Relaxed structures from a DFT study of these cases:
- interstitial He in TaN (P-6m2)
- a neutral N vacancy in TaN (P-6m2)
- He trapped at a vacancy of N in TaN (P-6m2)
- a neutral Ta vacancy in TaN (P-6m2)
- He trapped at a vacancy of Ta in TaN (P-6m2)
- He migration by the interstitial mechanism in TaN (P-6m2)

They can include metastable forms, forms that only their symmetry keeps from distorting, and reference structures, such as a clean host or a free molecule. Many lattices were held, and may come from another functional. Learned potentials proposed many of the starting structures, and made any amorphous part.

A supercell (1 He, 64 N and 64 Ta atoms), relaxed in r2SCAN:
129
Lattice="0 0 -11.5559 5.8809 -10.1861 0 -5.8809 -10.1861 0" pbc="T T T"
N -0.119 -18.607 -10.112
N -1.48 -16.12 -10.112
N 1.47 -16.124 -10.112
N -2.938 -13.595 -10.112
N 0 -13.582 -10.112
N 2.94 -13.582 -10.112
N -4.411 -11.172 -10.112
N -1.466 -11.038 -10.112
N 1.47 -11.036 -10.112
N 4.406 -11.038 -10.112
He -4.41 -9.337 -10.116
N 0.012 -8.485 -10.112
N 2.928 -8.485 -10.112
N -2.822 -8.42 -10.111
N -1.461 -5.933 -10.112
N 1.47 -5.942 -10.112
N -0.003 -3.408 -10.112
Ta 1.47 -17.8 -8.658
Ta -0.002 -15.275 -8.667
Ta -1.468 -12.736 -8.667
Ta 1.47 -12.732 -8.667
Ta -2.918 -10.198 -8.657
Ta 0.004 -10.186 -8.667
Ta 2.936 -10.186 -8.667
Ta 5.858 -10.199 -8.658
Ta -1.453 -7.629 -8.663
Ta 1.47 -7.638 -8.666
Ta 4.393 -7.63 -8.663
Ta -2.939 -5.089 -8.667
Ta 0.001 -5.093 -8.666
Ta 2.939 -5.093 -8.666
Ta 1.47 -2.566 -8.663
Ta -1.473 -2.55 -8.667
N -0.006 -18.672 -7.224
N -1.471 -16.126 -7.218
N 1.47 -16.126 -7.224
N -2.939 -13.584 -7.218
N 0 -13.582 -7.222
N 2.94 -13.582 -7.222
N -4.411 -11.042 -7.224
N -1.468 -11.037 -7.224
N 1.47 -11.036 -7.222
N 4.408 -11.037 -7.224
N -2.935 -8.486 -7.224
N 0.002 -8.49 -7.217
N 2.938 -8.49 -7.218
N -1.47 -5.94 -7.218
N 1.47 -5.942 -7.219
N -0.002 -3.398 -7.218
Ta -0.001 -15.279 -5.777
Ta -1.471 -12.733 -5.777
Ta 1.47 -12.732 -5.778
Ta -2.942 -10.185 -5.778
Ta 0 -10.185 -5.777
Ta 2.94 -10.185 -5.777
Ta -4.411 -7.64 -5.778
Ta -1.47 -7.639 -5.776
Ta 1.47 -7.64 -5.777
Ta 4.41 -7.639 -5.776
Ta -2.94 -5.093 -5.777
Ta -0.001 -5.093 -5.777
Ta 2.94 -5.093 -5.777
Ta -1.47 -2.547 -5.777
Ta 1.47 -2.546 -5.776
Ta 0.001 0.001 -5.778
N 0.001 -18.675 -4.334
N -1.47 -16.128 -4.334
N 1.47 -16.129 -4.334
N -2.94 -13.582 -4.334
N 0 -13.582 -4.334
N 2.94 -13.582 -4.334
N -4.411 -11.034 -4.334
N -1.471 -11.035 -4.334
N 1.47 -11.036 -4.334
N 4.411 -11.035 -4.334
N -2.942 -8.489 -4.334
N 0 -8.49 -4.334
N 2.94 -8.49 -4.334
N -1.471 -5.941 -4.334
N 1.47 -5.942 -4.334
N -0.002 -3.396 -4.334
Ta -0.001 -15.279 -2.89
Ta -1.471 -12.733 -2.89
Ta 1.47 -12.732 -2.89
Ta -2.942 -10.185 -2.89
Ta 0 -10.185 -2.89
Ta 2.94 -10.185 -2.89
Ta -4.411 -7.64 -2.89
Ta -1.47 -7.639 -2.891
Ta 1.47 -7.64 -2.891
Ta 4.41 -7.639 -2.892
Ta -2.94 -5.093 -2.89
Ta -0.001 -5.093 -2.891
Ta 2.94 -5.093 -2.891
Ta -1.47 -2.547 -2.891
Ta 1.47 -2.546 -2.892
Ta 0.001 0.001 -2.89
N -1.471 -16.126 -1.45
N -2.939 -13.584 -1.45
N 0.002 -8.49 -1.45
N 2.938 -8.49 -1.45
N -1.47 -5.94 -1.45
N -0.002 -3.398 -1.45
N -0.007 -18.671 -1.444
N 1.47 -16.126 -1.444
N 0 -13.582 -1.446
N 2.94 -13.582 -1.446
N -4.411 -11.043 -1.444
N -1.469 -11.037 -1.443
N 1.47 -11.036 -1.446
N 4.408 -11.037 -1.444
N -2.934 -8.485 -1.444
N 1.47 -5.942 -1.449
Ta 1.47 -17.8 -0.011
Ta -0.002 -15.275 -0.001
Ta -1.468 -12.736 -0.001
Ta 1.47 -12.732 -0.001
Ta -2.918 -10.198 -0.011
Ta 0.004 -10.186 -0.001
Ta 2.936 -10.186 -0.001
Ta 5.858 -10.199 -0.011
Ta -1.453 -7.629 -0.005
Ta 1.47 -7.638 -0.002
Ta 4.393 -7.63 -0.005
Ta -2.939 -5.089 -0.001
Ta 0.001 -5.093 -0.002
Ta 2.939 -5.093 -0.002
Ta 1.47 -2.566 -0.005
Ta -1.473 -2.55 -0.001

A supercell (1 He, 63 N and 64 Ta atoms), relaxed in r2SCAN:
128
Lattice="0 0 -11.5559 5.8809 -10.1861 0 -5.8809 -10.1861 0" pbc="T T T"
Ta -1.465 -17.823 -11.553
Ta -2.936 -15.277 -11.553
Ta 0.003 -15.28 -11.553
Ta -1.47 -12.735 -11.554
Ta 1.466 -12.731 -11.551
Ta -5.876 -10.184 -11.553
Ta -2.942 -10.184 -11.554
Ta -0.002 -10.187 -11.554
Ta 2.937 -10.177 -11.554
Ta -4.41 -7.637 -11.553
Ta -1.47 -7.644 -11.551
Ta 1.477 -7.648 -11.554
Ta 4.404 -12.685 -11.528
Ta -2.938 -5.091 -11.55
Ta 0.039 -5.123 -11.528
N 0.001 -18.673 -10.108
N -1.467 -16.129 -10.108
N 1.471 -16.128 -10.107
N -2.932 -13.589 -10.104
N 0.001 -13.583 -10.11
N 2.933 -13.581 -10.101
N -4.412 -11.025 -10.104
N -1.471 -11.036 -10.109
N 1.469 -11.035 -10.108
N 4.406 -11.028 -10.106
N -2.941 -8.488 -10.11
N 0 -8.49 -10.108
N 2.942 -8.488 -10.11
N 1.476 -5.951 -10.106
N -1.473 -5.95 -10.101
N 0.005 -3.394 -10.097
Ta -1.468 -17.825 -8.664
Ta -2.937 -15.279 -8.662
Ta 0.002 -15.279 -8.664
Ta -4.409 -12.732 -8.667
Ta -1.47 -12.733 -8.664
Ta 1.469 -12.733 -8.662
Ta -5.879 -10.183 -8.662
Ta -2.941 -10.186 -8.664
Ta -0.001 -10.187 -8.664
Ta 2.94 -10.185 -8.662
Ta -4.41 -7.638 -8.664
Ta -1.47 -7.64 -8.663
Ta 1.471 -7.641 -8.662
Ta -2.94 -5.093 -8.661
Ta 0.001 -5.09 -8.661
Ta -1.467 -2.548 -8.661
N 0.001 -18.673 -7.22
N -1.468 -16.129 -7.22
N 1.472 -16.128 -7.22
N -2.939 -13.582 -7.22
N 0 -13.582 -7.22
N 2.94 -13.581 -7.22
N -4.41 -11.034 -7.22
N -1.47 -11.036 -7.22
N 1.47 -11.035 -7.22
N 4.41 -11.035 -7.22
N -2.94 -8.489 -7.22
N 0.001 -8.49 -7.22
N 2.942 -8.489 -7.22
N -1.469 -5.943 -7.22
N 1.471 -5.943 -7.22
N 0.001 -3.396 -7.22
Ta -1.468 -17.825 -5.775
Ta -2.936 -15.279 -5.777
Ta 0.002 -15.279 -5.776
Ta -4.409 -12.732 -5.773
Ta -1.47 -12.733 -5.775
Ta 1.47 -12.732 -5.777
Ta -5.879 -10.183 -5.777
Ta -2.941 -10.186 -5.775
Ta -0.001 -10.187 -5.776
Ta 2.94 -10.185 -5.777
Ta -4.409 -7.638 -5.776
Ta -1.47 -7.64 -5.777
Ta 1.471 -7.641 -5.777
Ta -2.94 -5.093 -5.778
Ta 0.001 -5.09 -5.778
Ta -1.467 -2.548 -5.778
N 0.002 -18.673 -4.331
N -1.467 -16.129 -4.331
N 1.471 -16.128 -4.332
N -2.931 -13.589 -4.335
N 0.001 -13.583 -4.33
N 2.933 -13.58 -4.338
N -4.412 -11.025 -4.336
N -1.471 -11.036 -4.331
N 1.469 -11.035 -4.332
N 4.407 -11.028 -4.334
N -2.941 -8.487 -4.329
N 0 -8.49 -4.331
N 2.942 -8.488 -4.33
N 1.476 -5.951 -4.334
N -1.472 -5.95 -4.338
N 0.006 -3.393 -4.343
Ta -1.465 -17.823 -2.886
Ta -2.936 -15.276 -2.886
Ta 0.003 -15.28 -2.887
Ta -4.409 -12.732 -2.877
Ta -1.469 -12.735 -2.886
Ta 1.466 -12.731 -2.888
Ta 4.404 -12.685 -2.912
Ta -5.876 -10.184 -2.886
Ta -2.942 -10.184 -2.886
Ta -0.002 -10.187 -2.886
Ta 2.937 -10.177 -2.886
Ta -4.41 -7.637 -2.887
Ta -1.47 -7.643 -2.888
Ta 1.477 -7.647 -2.886
Ta -2.937 -5.091 -2.889
Ta 0.04 -5.122 -2.912
N 0.004 -18.671 -1.442
N -1.464 -16.128 -1.442
N 1.478 -16.124 -1.442
N -2.933 -13.581 -1.442
N 0.002 -13.579 -1.442
N 2.922 -13.569 -1.442
N -4.406 -11.03 -1.442
N -1.471 -11.036 -1.442
N 1.466 -11.035 -1.442
N 4.406 -11.024 -1.442
N -2.936 -8.489 -1.442
N -0.001 -8.493 -1.442
N 2.939 -8.49 -1.442
N -1.466 -5.962 -1.441
N 1.479 -5.953 -1.442
He -0.96 -3.943 -1.437
Ta -4.409 -12.732 -0.007

A supercell (1 He, 64 N and 63 Ta atoms), relaxed in r2SCAN:
128
Lattice="0 0 -11.5559 5.8809 -10.1861 0 -5.8809 -10.1861 0" pbc="T T T"
N -0.001 -18.567 -10.061
N -1.478 -16.125 -10.118
N 1.477 -16.125 -10.118
N -2.942 -13.591 -10.118
N -0.001 -13.581 -10.118
N 2.941 -13.591 -10.118
N -4.319 -11.089 -10.061
N 4.318 -11.089 -10.061
N -1.464 -11.03 -10.118
N 1.463 -11.03 -10.118
N -2.956 -8.498 -10.123
N -0.001 -8.488 -10.116
N 2.955 -8.498 -10.123
N -1.47 -5.943 -10.116
N 1.468 -5.943 -10.116
N -0.001 -3.379 -10.123
Ta -0.001 -0.001 -8.777
Ta -1.462 -17.819 -8.668
Ta 1.46 -17.819 -8.668
Ta -0.001 -15.273 -8.667
Ta -4.401 -12.729 -8.668
Ta -1.467 -12.736 -8.667
Ta 1.465 -12.736 -8.667
Ta 4.399 -12.729 -8.668
Ta -2.94 -10.198 -8.668
Ta -0.001 -10.185 -8.668
Ta 2.938 -10.199 -8.669
Ta -1.472 -7.641 -8.668
Ta 1.47 -7.641 -8.668
Ta -2.94 -5.095 -8.668
Ta -0.001 -5.093 -8.668
Ta 2.938 -5.094 -8.668
N -0.001 -18.687 -7.236
N -1.47 -16.127 -7.22
N 1.469 -16.127 -7.22
N -2.94 -13.582 -7.22
N -0.001 -13.581 -7.222
N 2.939 -13.582 -7.221
N -4.422 -11.03 -7.236
N -1.471 -11.036 -7.22
N 1.469 -11.036 -7.22
N 4.42 -11.029 -7.237
N -2.942 -8.489 -7.22
N -0.001 -8.489 -7.223
N 2.94 -8.489 -7.22
N -1.471 -5.943 -7.223
N 1.469 -5.943 -7.223
N -0.001 -3.395 -7.22
Ta -0.001 -15.281 -5.778
Ta 2.939 -15.279 -5.778
Ta -1.473 -12.732 -5.778
Ta 1.471 -12.732 -5.778
Ta -2.946 -10.185 -5.778
Ta -0.001 -10.187 -5.778
Ta 2.944 -10.185 -5.778
Ta -4.413 -7.644 -5.778
Ta -1.473 -7.641 -5.778
Ta 1.471 -7.641 -5.778
Ta 4.411 -7.644 -5.778
Ta -0.001 -5.092 -5.778
Ta 2.94 -5.093 -5.777
Ta -1.468 -2.544 -5.778
Ta 1.466 -2.544 -5.777
Ta -0.001 0 -5.778
N -0.001 -18.687 -4.319
N -1.47 -16.127 -4.335
N 1.468 -16.127 -4.335
N -2.941 -13.582 -4.335
N -0.001 -13.581 -4.334
N 2.939 -13.582 -4.335
N -4.422 -11.029 -4.319
N -1.471 -11.036 -4.335
N 1.469 -11.036 -4.336
N 4.42 -11.03 -4.319
N -2.942 -8.489 -4.335
N -0.001 -8.489 -4.332
N 2.94 -8.489 -4.336
N -1.471 -5.943 -4.332
N 1.469 -5.943 -4.332
N -0.001 -3.396 -4.336
Ta -1.462 -17.819 -2.887
Ta 1.46 -17.819 -2.887
Ta -0.001 -15.274 -2.889
Ta -4.401 -12.729 -2.887
Ta -1.467 -12.736 -2.888
Ta 1.465 -12.736 -2.889
Ta 4.399 -12.729 -2.887
Ta -2.94 -10.198 -2.887
Ta -0.001 -10.185 -2.888
Ta 2.938 -10.198 -2.887
Ta -1.472 -7.641 -2.888
Ta 1.47 -7.641 -2.887
Ta -2.94 -5.095 -2.887
Ta -0.001 -5.093 -2.887
Ta 2.938 -5.094 -2.887
Ta -0.002 -0.001 -2.779
N -0.001 -18.568 -1.494
N -4.319 -11.089 -1.494
N 4.317 -11.089 -1.495
N -1.478 -16.125 -1.437
N 1.477 -16.125 -1.437
N -2.943 -13.591 -1.437
N -0.001 -13.581 -1.437
N 2.94 -13.591 -1.437
N -1.464 -11.03 -1.437
N 1.462 -11.03 -1.437
N -2.957 -8.498 -1.432
N -0.001 -8.488 -1.439
N 2.955 -8.498 -1.432
N -1.47 -5.943 -1.44
N 1.468 -5.943 -1.439
N -0.001 -3.379 -1.433
Ta -1.429 -17.836 0
Ta 1.427 -17.837 0
Ta -0.001 -15.284 0
Ta -4.399 -12.691 0
Ta -1.477 -12.73 0
Ta 1.475 -12.73 0
Ta 4.398 -12.691 0
Ta -2.973 -10.219 0.001
Ta 0 -10.185 0
Ta 2.971 -10.219 0
Ta -1.486 -7.649 0
Ta 1.485 -7.649 0
Ta -2.94 -5.094 0
Ta -0.001 -5.076 0
Ta 2.939 -5.095 0.001
He -0.002 -0.002 0
